Relaxed structures: In0.5Ga0.5As/InP on In0.375Ga0.625As(001)

Each layer is strained to the substrate's lattice, and an alloy is one quasirandom cell.

A superlattice of the two layers (As24Ga12In36P24), relaxed in r2SCAN:
96
Lattice="8.2222 0 0 0 8.2222 0 0 0 35.6523" pbc="T T T"
Ga 4.123 4.124 0.673
Ga 8.201 4.128 0.665
Ga 4.128 8.202 0.69
In 8.2 8.209 0.728
As 2.052 4.113 2.005
As 2.172 0.003 2.133
As 6.16 4.186 2.083
As 6.045 8.135 2.212
Ga 6.121 6.119 3.608
In 2.103 2.102 3.658
In 6.126 2.092 3.66
In 2.091 6.125 3.654
As 8.101 6.161 5.046
As 0.004 2.047 5.183
As 4.227 6.059 5.172
As 4.115 2.164 5.31
In 8.186 4.148 6.703
Ga 4.157 4.155 6.715
In 4.15 8.183 6.715
In 8.175 8.172 6.71
As 2.163 4.219 8.131
As 6.066 4.116 8.25
As 2.052 8.11 8.252
As 6.163 0.005 8.37
In 2.093 2.091 9.665
Ga 6.126 2.098 9.686
Ga 2.098 6.124 9.659
Ga 6.136 6.134 9.671
As 0.005 6.056 10.98
As 8.118 2.173 11.09
As 4.119 6.161 11.101
As 4.215 2.056 11.214
Ga 4.146 4.146 12.539
Ga 8.184 4.155 12.518
Ga 4.157 8.182 12.539
In 8.191 8.189 12.492
As 2.049 4.118 13.839
As 2.149 0.002 13.916
As 6.169 4.223 13.968
As 6.088 8.113 14.044
In 2.077 2.082 15.469
In 6.153 2.077 15.481
In 2.07 6.149 15.475
Ga 6.149 6.148 15.505
As 0.007 2.056 17.038
As 4.2 6.144 16.987
As 8.131 6.166 16.951
As 4.11 2.077 17.076
In 4.127 4.136 18.644
In 8.205 4.134 18.595
In 4.127 8.198 18.6
In 8.206 8.199 18.595
P 2.043 4.133 20.09
P 6.179 4.116 20.126
P 2.054 8.2 20.076
P 6.169 8.218 20.111
In 2.052 2.052 21.561
In 6.17 2.052 21.601
In 2.051 6.171 21.604
In 6.171 6.171 21.612
P 0.01 2.054 23.079
P 4.1 2.056 23.073
P 0.002 6.169 23.098
P 4.108 6.167 23.091
In 0.002 0.005 24.578
In 4.108 0.005 24.575
In 0.002 4.107 24.578
In 4.108 4.107 24.576
P 2.055 0.001 26.067
P 6.167 0.002 26.064
P 2.055 4.11 26.072
P 6.166 4.109 26.068
In 2.052 2.053 27.559
In 6.169 2.053 27.56
In 2.052 6.17 27.559
In 6.169 6.17 27.559
P 4.109 2.044 29.042
P 4.109 6.178 29.046
P 0.001 2.053 29.055
P 0.002 6.17 29.058
In 0.005 4.109 30.546
In 4.106 4.108 30.51
In 0.004 0.003 30.556
In 4.106 0.003 30.553
P 6.165 0.003 32.043
P 2.074 4.099 32.022
P 6.148 4.108 32.004
P 2.055 0.011 32.061
In 6.147 2.073 33.514
In 2.073 6.149 33.514
In 6.147 6.149 33.505
In 2.074 2.072 33.557
P 8.2 2.147 35.005
P 8.217 6.078 34.97
P 4.114 6.167 35.04
P 4.133 2.05 35.075
